Relaxed structures from a DFT study of one added water molecule (whole or as two hydroxyls) in amorphous In-Ga-Zn oxide (In:Ga:Zn = 1:1:2)

They can include metastable forms and reference structures, such as a clean host or a free molecule. Learned potentials proposed many of the starting structures, and made any amorphous part.

A periodic cell (Ga18H2In18O91Zn36), relaxed in r2SCAN:
165
Lattice="12.7268 0 0 0 12.7268 0 0 0 12.7268" pbc="T T T"
O 2.594 3.437 0.045
O 2.315 8.815 0.038
In 4.45 2.5 0.478
O 4.413 0.382 0.562
Ga 2.045 5.069 0.749
Zn 7.643 1.002 0.807
Ga 10.48 2.402 0.816
O 3.515 6.223 0.854
Zn 10.554 9.686 0.891
Ga 9.603 5.611 0.986
O 12.096 8.623 0.961
Zn 8.093 11.04 0.999
O 1.04 11.556 0.954
O 10.872 4.259 1.133
O 7.848 4.957 1.061
In 5.665 5.861 1.067
O 7.335 9.301 1.098
O 10.815 0.38 1.267
O 0.645 2.029 1.583
Zn 2.657 7.885 1.596
O 6.324 2.046 1.731
Zn 12.717 0.227 1.853
In 5.287 9.628 1.978
O 8.354 12.498 2.211
O 1.256 4.924 2.406
O 9.331 6.792 2.37
Ga 2.108 11.133 2.395
Zn 7.202 3.639 2.47
Zn 7.915 8.105 2.506
O 3.801 2.467 2.588
In 12.414 3.651 2.639
O 5.878 7.665 2.598
O 3.302 9.719 2.571
O 10.468 10.514 2.643
In 4.843 0.525 2.7
O 10.628 2.344 2.843
Zn 0.042 8.518 2.782
O 5.824 11.392 2.827
O 5.748 4.891 2.906
Ga 10.186 12.383 2.92
Zn 2.022 1.773 3.05
O 2.79 12.67 3.135
O 1.732 7.624 3.261
O 0.797 10.262 3.478
O 12.019 12.639 3.695
Zn 1.761 5.858 4.024
Ga 10.186 6.506 3.951
O 11.341 7.915 3.97
In 4.483 3.722 4.127
O 8.564 9.129 4.085
In 7.369 11.864 4.118
Ga 9.928 3.309 4.221
O 8.142 3.557 4.203
O 11.097 4.853 4.174
Ga 10.38 9.519 4.187
O 0.8 2.696 4.35
In 5.027 6.955 4.382
O 6.021 0.826 4.548
O 3.586 5.541 4.581
O 9.334 12.313 4.598
In 2.412 9.176 4.651
Zn 12.164 1.488 5.003
Ga 0.113 11.375 4.955
O 4.45 8.9 5.091
Zn 7.093 2.254 5.339
O 8.955 6.4 5.283
O 3.573 2.304 5.495
Zn 7.763 8.208 5.55
O 11.558 10.058 5.556
O 10.494 2.42 5.735
O 5.933 3.797 5.727
Zn 7.404 5.132 5.711
O 1.177 5.239 5.812
O 6.994 10.711 5.835
O 1.761 10.838 5.767
Zn 4.516 0.619 5.882
Zn 12 5.302 5.925
O 6.394 6.892 5.915
Zn 9.611 0.704 6.117
O 1.317 8.118 6.094
H 2.556 11.33 6.127
O 12.702 0.064 6.185
In 1.884 3.315 6.241
Ga 5.21 10.214 6.229
O 4.108 11.626 6.42
Ga 12.41 8.754 6.66
O 8.007 1.609 6.917
O 11.493 7.107 6.853
Zn 2 6.6 7.041
Zn 9.51 6.69 7.134
Zn 4.908 3.141 7.233
O 8.638 8.644 7.224
Zn 9.701 3.383 7.423
In 8.535 10.721 7.382
O 9.998 12.099 7.388
O 0.559 2.408 7.52
O 8.372 4.813 7.454
O 11.379 4.581 7.59
O 3.837 6.547 7.621
Ga 0.691 0.594 7.737
Zn 5.521 7.459 7.717
O 5.24 1.242 7.812
O 5.544 9.364 7.821
O 3.173 3.693 7.933
Ga 7.039 0.925 8.338
O 12.68 9.446 8.344
Ga 11.748 6.204 8.589
O 2.107 12.623 8.694
Ga 3.901 5.172 8.776
O 0.9 6.534 8.797
O 7.264 11.827 8.76
Zn 10.528 0.331 8.887
O 5.649 4.332 8.897
O 10.243 2.352 8.986
Ga 7.368 5.092 8.992
O 6.906 6.86 9.013
O 9.953 6.852 9.115
In 12.156 3.148 9.189
O 12.405 0.412 9.283
In 3.92 0.536 9.299
In 8.382 8.271 9.339
Zn 5.715 10.456 9.31
O 9.552 10.032 9.453
In 1.441 8.529 9.56
Zn 11.405 9.719 9.821
O 7.192 1.893 9.877
O 11.742 5.099 10.143
O 3.401 8.202 10.184
Ga 0.969 12.092 10.236
Zn 5.764 3.06 10.415
O 3.173 5.27 10.448
O 4.741 11.705 10.401
O 9.517 0.228 10.548
Zn 9.004 2.189 10.541
O 0.973 3.29 10.533
O 8.344 4.463 10.473
Zn 1.019 5.365 10.544
O 7.081 9.543 10.508
O 1.86 10.484 10.582
O 4.188 1.997 10.734
Zn 2.85 3.333 10.748
Zn 9.94 5.566 10.681
In 8.315 11.285 10.708
O 12.476 8.421 10.919
O 12.154 11.198 11.123
Zn 3.48 9.699 11.434
Zn 3.847 6.833 11.492
O 1.576 0.537 11.589
O 11.509 1.958 12.028
In 10.951 12.608 11.986
O 5.696 7.047 12.138
Zn 6.445 8.754 12.121
Zn 7.607 3.894 12.209
Ga 5.269 11.958 12.174
Zn 0.745 2.275 12.276
O 5.662 3.935 12.256
O 10.125 6.614 12.285
Zn 12.043 7.066 12.317
O 7.102 12.199 12.3
O 0.867 5.93 12.374
In 0.608 9.863 12.364
H 1.748 12.712 12.378
O 9.608 10.814 12.459
O 8.801 2.324 12.638
O 4.96 10.165 12.643

A periodic cell (Ga18H2In18O91Zn36), relaxed in HSE06:
165
Lattice="12.7268 0 0 0 12.7268 0 0 0 12.7268" pbc="T T T"
O 2.61 3.438 0.053
O 2.296 8.873 0.086
O 4.439 0.399 0.547
In 4.463 2.509 0.489
Ga 2.048 5.065 0.747
Zn 7.641 0.994 0.803
Ga 10.477 2.401 0.825
O 3.512 6.225 0.853
Zn 10.545 9.688 0.907
Ga 9.603 5.607 0.992
O 12.096 8.642 0.964
Zn 8.074 11.038 0.984
O 1.036 11.568 0.966
O 10.865 4.254 1.147
O 7.85 4.961 1.05
In 5.658 5.871 1.078
O 7.323 9.296 1.11
O 10.8 0.369 1.279
O 0.642 2.032 1.59
Zn 2.665 7.885 1.599
O 6.327 2.04 1.728
Zn 12.7 0.232 1.866
In 5.286 9.642 1.978
O 8.343 12.482 2.206
O 1.248 4.922 2.398
O 9.316 6.778 2.379
Ga 2.115 11.133 2.39
Zn 7.208 3.639 2.457
Zn 7.905 8.104 2.521
O 3.817 2.474 2.589
In 12.418 3.648 2.637
O 5.858 7.677 2.611
O 3.315 9.728 2.585
In 4.845 0.529 2.682
O 10.452 10.503 2.659
O 10.649 2.354 2.845
Zn 0.043 8.525 2.786
O 5.822 11.4 2.82
O 5.744 4.873 2.873
Ga 10.17 12.366 2.922
Zn 2.034 1.784 3.042
O 2.802 12.676 3.11
O 1.732 7.633 3.262
O 0.807 10.269 3.477
O 12.002 12.624 3.704
Zn 1.775 5.858 4.011
Ga 10.178 6.502 3.952
O 11.334 7.905 3.959
In 4.489 3.736 4.119
O 8.575 9.104 4.102
In 7.349 11.886 4.115
Ga 9.938 3.307 4.22
O 8.155 3.544 4.189
O 11.094 4.856 4.178
Ga 10.382 9.502 4.196
O 0.799 2.697 4.348
In 5.015 6.992 4.397
O 6.008 0.831 4.531
O 3.608 5.557 4.546
In 2.403 9.178 4.649
O 9.302 12.34 4.585
Zn 12.166 1.48 4.993
Ga 0.115 11.371 4.955
O 4.432 8.909 5.106
Zn 7.094 2.254 5.323
O 8.963 6.395 5.295
O 3.569 2.325 5.482
Zn 7.782 8.186 5.568
O 11.57 10.045 5.553
O 10.494 2.415 5.732
O 5.932 3.792 5.71
Zn 7.4 5.13 5.722
O 1.195 5.234 5.807
O 6.98 10.736 5.83
O 1.764 10.833 5.761
Zn 4.508 0.628 5.865
Zn 12.018 5.312 5.919
O 6.389 6.89 5.904
Zn 9.597 0.703 6.117
O 1.32 8.121 6.092
H 2.563 11.322 6.112
O 0.004 0.068 6.175
In 1.881 3.311 6.236
Ga 5.199 10.229 6.229
O 4.094 11.635 6.4
Ga 12.422 8.754 6.67
O 7.991 1.599 6.906
O 11.501 7.109 6.855
Zn 2.004 6.605 7.046
Zn 9.522 6.677 7.143
Zn 4.905 3.137 7.22
O 8.635 8.665 7.234
Zn 9.717 3.383 7.427
In 8.509 10.73 7.374
O 9.97 12.096 7.389
O 0.582 2.402 7.532
O 8.375 4.806 7.46
O 11.39 4.587 7.582
O 3.839 6.557 7.641
Ga 0.703 0.585 7.737
Zn 5.526 7.469 7.718
O 5.239 1.236 7.808
O 5.536 9.377 7.815
O 3.178 3.711 7.901
Ga 7.037 0.923 8.331
O 12.687 9.431 8.354
Ga 11.758 6.208 8.586
O 2.114 12.638 8.709
Ga 3.906 5.164 8.767
O 0.899 6.548 8.804
O 7.269 11.827 8.763
Zn 10.532 0.32 8.888
O 5.654 4.337 8.89
O 10.269 2.35 8.988
Ga 7.371 5.095 8.994
O 6.928 6.866 9.002
O 9.963 6.862 9.114
In 12.167 3.165 9.169
O 12.408 0.361 9.259
In 3.929 0.523 9.287
In 8.394 8.276 9.331
Zn 5.735 10.452 9.316
O 9.554 10.025 9.465
In 1.431 8.53 9.584
Zn 11.413 9.731 9.829
O 7.203 1.899 9.858
O 11.745 5.097 10.125
O 3.371 8.199 10.222
Ga 0.968 12.093 10.241
Zn 5.756 3.045 10.398
O 3.177 5.254 10.435
O 4.744 11.704 10.395
Zn 9.011 2.174 10.538
O 0.958 3.283 10.535
O 8.347 4.476 10.471
Zn 1.017 5.358 10.547
O 7.096 9.534 10.51
O 9.522 0.214 10.551
O 1.843 10.485 10.584
O 4.175 1.992 10.693
Zn 9.95 5.577 10.681
In 8.326 11.274 10.706
Zn 2.839 3.324 10.761
O 12.483 8.434 10.934
O 12.146 11.209 11.148
Zn 3.862 6.805 11.48
Zn 3.455 9.701 11.46
O 1.555 0.519 11.609
In 10.932 12.603 12.003
O 11.5 1.936 12.052
Zn 6.444 8.753 12.125
O 5.666 3.907 12.241
Zn 7.609 3.9 12.202
O 5.699 7.038 12.153
Ga 5.272 11.958 12.162
Zn 0.733 2.258 12.275
O 10.142 6.6 12.298
Zn 12.055 7.081 12.332
O 7.103 12.191 12.281
O 0.875 5.93 12.374
In 0.597 9.883 12.373
H 1.685 12.69 12.401
O 9.601 10.809 12.462
O 8.803 2.322 12.642
O 4.962 10.17 12.647

A periodic cell (Ga18In18O90Zn36), relaxed in r2SCAN:
162
Lattice="12.7268 0 0 0 12.7268 0 0 0 12.7268" pbc="T T T"
O 5.038 10.102 0.003
O 2.627 3.5 0.07
O 2.38 8.915 0.131
In 4.523 2.522 0.44
O 4.486 0.371 0.614
Zn 7.719 1.035 0.773
Ga 10.569 2.43 0.759
Ga 2.089 5.134 0.776
O 10.973 4.275 1.047
Ga 9.689 5.622 0.981
Zn 10.647 9.735 0.985
Zn 8.123 11.031 1.029
O 7.952 4.949 1.113
In 5.653 5.808 1.064
O 12.195 8.673 1.072
O 7.431 9.27 1.109
O 3.557 6.184 1.218
O 0.964 11.523 1.171
O 10.84 0.428 1.301
O 0.683 2.059 1.553
Zn 2.728 7.91 1.639
O 6.408 2.111 1.673
Zn 12.718 0.299 1.885
In 5.356 9.551 2.045
O 8.383 12.525 2.2
O 1.154 5.054 2.375
O 9.458 6.821 2.365
O 3.856 2.464 2.549
Zn 7.284 3.651 2.527
Zn 7.968 8.045 2.497
Ga 2.187 11.186 2.468
In 12.405 3.683 2.615
O 5.969 7.58 2.56
O 3.37 9.792 2.638
In 4.966 0.551 2.68
O 10.584 10.594 2.745
O 10.578 2.424 2.816
O 5.896 11.365 2.762
Zn 0.15 8.534 2.894
Zn 2.053 1.885 2.951
O 5.815 4.878 3.006
Ga 10.151 12.472 2.95
O 2.829 0.017 3.268
O 1.834 7.717 3.382
O 11.928 0.088 3.809
O 1.014 10.381 3.801
Zn 1.857 5.872 3.969
Ga 10.255 6.531 3.967
O 11.387 7.975 4.033
O 8.551 9.113 4.107
In 7.352 11.899 4.122
In 4.557 3.559 4.157
O 11.126 4.859 4.19
Ga 10.344 9.53 4.226
O 0.818 2.779 4.302
Ga 9.942 3.312 4.269
O 8.144 3.562 4.341
In 5.12 6.699 4.308
O 6.099 0.857 4.413
O 3.594 5.34 4.601
O 9.31 12.324 4.63
In 2.671 9.275 4.741
Ga 12.632 11.439 4.836
O 4.666 8.662 5.012
Zn 12.318 1.581 5.221
Zn 3.044 0.09 5.318
O 9.037 6.399 5.303
Zn 7.043 2.142 5.435
O 3.393 2.034 5.479
Zn 7.789 8.072 5.535
O 11.534 10.133 5.605
O 3.644 11.049 5.653
O 10.523 2.389 5.773
O 5.814 3.608 5.844
Zn 7.394 4.971 5.775
O 1.213 5.385 5.817
Zn 12.041 5.398 5.893
O 6.45 6.722 5.906
O 6.917 10.829 5.872
O 0.876 12.636 5.885
In 1.887 3.418 6.149
Ga 5.192 10.154 6.107
Zn 9.505 0.736 6.157
O 1.466 8.447 6.25
Ga 12.444 8.844 6.722
O 11.569 7.18 6.855
O 7.916 1.517 7.025
Zn 2.047 6.747 7.043
Zn 4.66 2.519 7.072
Zn 9.554 6.707 7.137
O 0.476 2.265 7.244
O 8.612 8.69 7.198
O 10.067 12.089 7.337
In 8.519 10.771 7.359
Zn 9.792 3.419 7.456
O 8.435 4.797 7.468
O 3.889 6.517 7.538
Ga 0.916 0.498 7.649
O 11.483 4.611 7.556
Zn 5.542 7.496 7.639
O 3.178 3.598 7.813
O 5.42 9.426 7.775
O 5.102 1.067 8.216
O 12.688 9.541 8.396
Ga 6.922 0.879 8.474
Ga 4.024 5.038 8.562
Ga 11.808 6.247 8.585
O 2.282 12.464 8.551
O 0.943 6.637 8.792
O 7.291 11.782 8.818
Zn 10.596 0.302 8.868
O 5.734 4.344 8.925
O 10.36 2.347 8.977
Ga 7.411 5.129 8.993
O 6.929 6.901 8.963
O 12.495 0.25 9.059
In 12.273 3.161 9.088
O 9.994 6.871 9.085
In 8.414 8.299 9.322
Zn 5.693 10.475 9.309
O 9.597 10.037 9.475
In 1.481 8.607 9.589
In 3.682 0.573 9.796
Zn 11.441 9.775 9.901
O 7.277 1.879 9.971
O 11.807 5.115 10.105
O 3.49 8.321 10.116
Ga 1.035 12.098 10.206
O 3.284 5.316 10.257
Zn 5.871 3.1 10.397
O 1.089 3.356 10.401
O 9.592 0.2 10.525
Zn 9.099 2.18 10.516
O 8.398 4.527 10.482
Zn 1.087 5.414 10.508
O 7.095 9.533 10.506
O 4.754 11.649 10.535
O 1.9 10.485 10.615
Zn 10.021 5.594 10.686
In 8.35 11.271 10.723
Zn 2.945 3.479 10.814
O 4.322 2.159 10.968
Zn 4.198 6.827 11.047
O 12.528 8.493 10.983
O 1.907 0.668 11.173
O 12.24 11.274 11.17
Zn 3.541 9.719 11.482
O 11.656 1.904 12.02
In 10.96 12.6 12.03
Zn 0.935 2.103 12.138
O 5.728 7.042 12.134
Zn 6.511 8.749 12.15
Zn 7.674 3.93 12.225
O 5.729 4.066 12.339
O 1.001 6.023 12.324
O 10.226 6.639 12.292
Ga 5.341 11.892 12.279
O 7.173 12.184 12.327
Zn 12.141 7.122 12.368
In 0.68 9.942 12.424
O 9.682 10.812 12.509
O 8.898 2.341 12.585

A periodic cell (Ga18In18O90Zn36), relaxed in HSE06:
162
Lattice="12.7268 0 0 0 12.7268 0 0 0 12.7268" pbc="T T T"
O 2.635 3.49 0.077
O 2.38 8.954 0.159
In 4.53 2.524 0.433
O 4.507 0.384 0.604
Zn 7.72 1.031 0.775
Ga 10.569 2.426 0.771
Ga 2.088 5.12 0.778
Ga 9.697 5.617 0.991
Zn 10.643 9.734 0.993
Zn 8.11 11.03 1.008
O 10.975 4.267 1.064
O 7.965 4.947 1.105
In 5.638 5.804 1.055
O 12.204 8.691 1.072
O 7.426 9.267 1.108
O 3.55 6.182 1.193
O 0.971 11.524 1.189
O 10.827 0.415 1.313
O 0.682 2.051 1.57
Zn 2.731 7.905 1.635
O 6.409 2.111 1.668
Zn 12.704 0.294 1.893
In 5.355 9.569 2.03
O 8.374 12.509 2.194
O 1.166 5.027 2.381
O 9.443 6.804 2.377
Zn 7.282 3.662 2.515
Zn 7.959 8.047 2.5
Ga 2.198 11.184 2.475
O 3.871 2.476 2.551
In 12.412 3.675 2.616
O 5.948 7.603 2.557
In 4.97 0.564 2.665
O 3.383 9.796 2.65
O 5.89 11.375 2.75
O 10.6 2.432 2.821
O 10.569 10.575 2.756
Zn 0.146 8.537 2.897
Ga 10.135 12.442 2.949
Zn 2.065 1.897 2.952
O 5.814 4.891 2.982
O 2.842 0.021 3.257
O 1.83 7.722 3.374
O 11.91 0.061 3.812
O 1.028 10.389 3.811
Zn 1.863 5.876 3.965
Ga 10.247 6.526 3.972
O 11.382 7.963 4.025
In 4.55 3.592 4.142
O 8.563 9.086 4.118
In 7.331 11.911 4.112
O 11.124 4.861 4.196
Ga 10.346 9.511 4.234
O 0.811 2.775 4.311
Ga 9.951 3.313 4.269
O 8.156 3.559 4.329
In 5.13 6.727 4.298
O 6.09 0.855 4.395
O 3.616 5.376 4.569
O 9.279 12.333 4.617
In 2.669 9.272 4.74
Ga 12.634 11.43 4.84
O 4.646 8.657 5.038
Zn 12.308 1.563 5.191
Zn 3.045 0.09 5.302
O 9.051 6.393 5.322
Zn 7.037 2.145 5.409
O 3.379 2.045 5.468
Zn 7.815 8.058 5.56
O 11.546 10.117 5.601
O 3.631 11.046 5.654
O 10.524 2.38 5.768
O 5.805 3.602 5.816
Zn 7.387 4.964 5.782
O 1.231 5.364 5.818
Zn 12.06 5.398 5.893
O 6.453 6.719 5.886
O 6.892 10.843 5.853
O 0.851 12.649 5.885
Zn 9.493 0.733 6.149
Ga 5.175 10.156 6.109
In 1.873 3.396 6.162
O 1.467 8.441 6.239
Ga 12.455 8.838 6.728
O 11.58 7.177 6.855
O 7.898 1.51 7.005
Zn 2.054 6.747 7.044
Zn 4.645 2.515 7.052
Zn 9.566 6.66 7.153
O 8.611 8.73 7.203
O 0.487 2.267 7.287
In 8.473 10.791 7.336
O 10.021 12.087 7.337
Zn 9.796 3.406 7.464
O 8.431 4.781 7.476
O 11.476 4.622 7.555
O 3.892 6.522 7.56
Zn 5.543 7.504 7.633
Ga 0.913 0.491 7.651
O 3.184 3.611 7.796
O 5.423 9.438 7.773
O 5.108 1.091 8.227
O 12.697 9.517 8.403
Ga 6.924 0.888 8.466
O 2.296 12.491 8.543
Ga 4.024 5.037 8.567
Ga 11.818 6.263 8.583
O 0.944 6.648 8.797
O 7.292 11.791 8.819
Zn 10.601 0.283 8.866
O 5.737 4.37 8.94
O 6.962 6.915 8.936
O 12.492 0.146 9.025
O 10.386 2.339 8.985
Ga 7.415 5.141 9.001
In 12.272 3.197 9.077
O 10.004 6.887 9.082
In 8.428 8.318 9.301
Zn 5.706 10.482 9.313
O 9.609 10.03 9.505
In 1.476 8.607 9.607
In 3.685 0.572 9.794
Zn 11.457 9.786 9.912
O 7.294 1.897 9.951
O 11.807 5.128 10.092
O 3.464 8.315 10.143
Ga 1.036 12.093 10.204
O 3.281 5.301 10.258
Zn 5.863 3.087 10.374
O 1.069 3.356 10.404
O 9.603 0.184 10.531
Zn 9.111 2.155 10.523
O 8.399 4.556 10.487
Zn 1.081 5.413 10.517
O 7.108 9.532 10.501
O 4.749 11.656 10.533
O 1.891 10.488 10.611
Zn 10.026 5.62 10.687
In 8.361 11.262 10.718
Zn 2.927 3.47 10.822
O 4.316 2.16 10.959
O 12.545 8.505 10.999
Zn 4.176 6.818 11.062
O 1.901 0.672 11.153
O 12.247 11.285 11.206
Zn 3.528 9.727 11.49
O 11.651 1.879 12.049
In 10.948 12.591 12.046
Zn 0.923 2.086 12.136
O 5.719 7.039 12.141
Zn 6.513 8.744 12.143
Zn 7.68 3.94 12.219
O 5.733 4.058 12.348
O 1.003 6.016 12.335
O 10.245 6.63 12.31
Ga 5.347 11.896 12.269
O 7.176 12.184 12.307
Zn 12.154 7.137 12.381
In 0.686 9.957 12.434
O 9.68 10.81 12.513
O 8.905 2.339 12.59
O 5.045 10.11 12.724

A periodic cell (Ga18In18O90Zn36), relaxed in r2SCAN:
162
Lattice="12.7268 0 0 0 12.7268 0 0 0 12.7268" pbc="T T T"
O 2.606 3.515 0.065
O 2.388 8.893 0.142
In 4.487 2.541 0.416
O 4.485 0.395 0.546
Zn 7.729 1.034 0.751
Ga 10.565 2.43 0.752
Ga 2.067 5.14 0.79
Ga 9.688 5.609 0.978
Zn 10.636 9.747 0.972
Zn 8.108 11.03 1.024
O 10.973 4.268 1.058
O 7.947 4.938 1.101
In 5.634 5.809 1.065
O 12.187 8.688 1.082
O 7.419 9.265 1.097
O 3.541 6.182 1.23
O 0.986 11.517 1.206
O 10.815 0.425 1.277
O 0.705 2.037 1.583
O 6.417 2.087 1.696
Zn 2.722 7.913 1.669
Zn 12.697 0.287 1.877
In 5.335 9.558 2.015
O 8.357 12.531 2.194
O 1.138 5.054 2.394
O 9.431 6.798 2.364
O 3.856 2.478 2.525
Zn 7.286 3.657 2.514
Zn 7.949 8.033 2.481
Ga 2.195 11.221 2.531
In 5.001 0.562 2.58
In 12.415 3.651 2.632
O 5.944 7.594 2.556
O 3.369 9.808 2.668
O 10.522 10.579 2.737
O 5.919 11.371 2.707
O 10.58 2.406 2.811
Zn 0.149 8.526 2.897
Ga 10.125 12.475 2.938
Zn 2.069 1.843 3.006
O 5.823 4.888 2.997
O 2.923 0.027 3.29
O 1.829 7.738 3.408
O 11.894 0.049 3.75
O 1.018 10.417 3.861
Zn 1.843 5.886 3.981
Ga 10.245 6.496 3.956
O 11.377 7.939 4.005
In 4.537 3.595 4.136
O 8.526 9.083 4.095
In 7.324 11.877 4.126
O 11.115 4.831 4.193
Ga 10.32 9.481 4.198
O 0.811 2.746 4.335
Ga 9.931 3.279 4.264
O 8.126 3.49 4.323
In 5.116 6.72 4.31
O 5.874 0.736 4.519
O 3.591 5.374 4.59
O 9.258 12.388 4.615
In 2.669 9.319 4.777
Ga 12.547 11.428 4.855
O 4.641 8.656 5.048
Zn 12.283 1.54 5.226
Zn 3.755 0.207 5.256
O 9.031 6.37 5.298
Zn 6.969 2.094 5.387
O 3.464 2.12 5.466
Zn 7.791 8.056 5.538
O 11.471 10.082 5.593
O 3.752 11.102 5.677
O 10.514 2.387 5.782
O 5.839 3.628 5.811
Zn 7.402 4.956 5.761
O 1.216 5.379 5.823
Zn 12.043 5.379 5.889
O 6.448 6.715 5.905
O 6.952 10.788 5.867
O 0.481 12.66 6.017
Ga 5.234 10.115 6.13
Zn 9.487 0.744 6.176
In 1.879 3.4 6.174
O 1.458 8.472 6.273
Ga 12.422 8.844 6.73
O 11.569 7.169 6.853
O 7.835 1.445 6.965
Zn 2.029 6.755 7.045
Zn 4.713 2.641 7.122
Zn 9.56 6.703 7.13
O 8.622 8.667 7.197
O 0.521 2.305 7.336
O 10.067 12.09 7.337
Zn 9.829 3.453 7.447
In 8.544 10.751 7.368
O 8.434 4.787 7.46
O 3.873 6.536 7.544
O 11.495 4.607 7.558
Zn 5.549 7.468 7.64
Ga 0.859 0.508 7.696
O 3.174 3.626 7.834
O 5.458 9.393 7.791
O 5.059 1.068 8.161
Ga 6.879 0.846 8.444
O 12.663 9.547 8.404
Ga 4.002 5.074 8.588
Ga 11.806 6.229 8.586
O 2.217 12.434 8.583
O 0.932 6.643 8.806
O 7.281 11.762 8.805
Zn 10.59 0.31 8.86
O 5.717 4.335 8.893
O 10.329 2.356 8.966
Ga 7.405 5.111 8.977
O 6.926 6.882 8.973
In 12.266 3.116 9.136
O 9.991 6.86 9.085
O 12.474 0.375 9.173
In 8.41 8.283 9.321
Zn 5.69 10.46 9.312
O 9.59 10.03 9.465
In 1.462 8.62 9.594
In 3.656 0.582 9.766
O 7.244 1.865 9.929
Zn 11.429 9.773 9.923
O 11.791 5.1 10.109
O 3.473 8.334 10.111
Ga 1.027 12.118 10.246
O 3.276 5.334 10.281
Zn 5.862 3.1 10.38
O 1.074 3.372 10.443
O 9.572 0.205 10.513
Zn 9.059 2.182 10.486
O 8.385 4.507 10.471
Zn 1.056 5.417 10.531
O 7.096 9.522 10.504
O 4.753 11.668 10.493
O 1.89 10.49 10.645
Zn 10.009 5.583 10.682
In 8.346 11.266 10.715
Zn 2.928 3.488 10.798
O 4.304 2.175 10.934
O 12.521 8.502 11.001
Zn 4.161 6.854 11.075
O 1.925 0.676 11.202
O 12.237 11.273 11.191
Zn 3.527 9.72 11.486
O 11.667 1.914 12.025
In 10.95 12.618 12.006
O 5.705 7.048 12.144
Zn 6.51 8.744 12.142
Zn 0.946 2.109 12.167
Zn 7.667 3.928 12.215
Ga 5.341 11.903 12.23
O 5.724 4.058 12.338
O 0.981 6.035 12.343
O 10.213 6.631 12.289
O 7.17 12.188 12.31
Zn 12.122 7.132 12.376
In 0.692 9.945 12.453
O 9.666 10.814 12.496
O 8.893 2.342 12.567
O 5.031 10.118 12.704
